Orthorhombic CsGaOSe from first principles

CsGaOSe was built from KGaOSe (Pmm2; itself a randomly generated crystal) by replacing K by Cs.

PBEsol: plane-wave DFT (Quantum ESPRESSO), gave the structure
MACE-MPA-0: machine-learned potential, relaxed for itself

Computing times, on virtual CPUs of a shared server
Method | k-points | One run
PBEsol (Quantum ESPRESSO) | 12×10×6 | 1.9 min on 6 CPUs
MACE-MPA-0 | n/a | under 1 s on 1 CPU
One run is the wall time to compute the 4-atom cell from scratch, at fixed geometry with those k-points, plus any analysis of its bands, orbitals and charges, which differs between methods.

A machine-learned potential finds that this structure, once disturbed, distorts and gains at least 67 meV per atom. The density of states is a broadened average over interpolated bands, and can be 20% or more from the value at the Fermi level itself. The Fermi velocity is from interpolated bands, which at times puts it 10 to 20% too low.

Orthorhombic, Pmm2 (No. 25), with a = 3.402 Å, b = 4.028 Å, c = 7.242 Å
O 1c (1/2, 0, 0.836)
Cs 1d (1/2, 1/2, 0.568)
Ga 1a (0, 0, 0.969)
Se 1b (0, 1/2, 0.156)

At 0 K, MACE-MPA-0 finds it unstable against strain.

Property | Method and value
Formation energy (eV/atom) | PBEsol gives −1.090, MACE-MPA-0 gives −1.151
Volume per atom (Å³) | PBEsol gives 24.81, MACE-MPA-0 gives 26.18
Density of states at E_F (states/eV per atom) | PBEsol gives 0.21
Mean Fermi velocity (10⁵ m/s) | PBEsol gives 3.4

It has no band gap in PBEsol.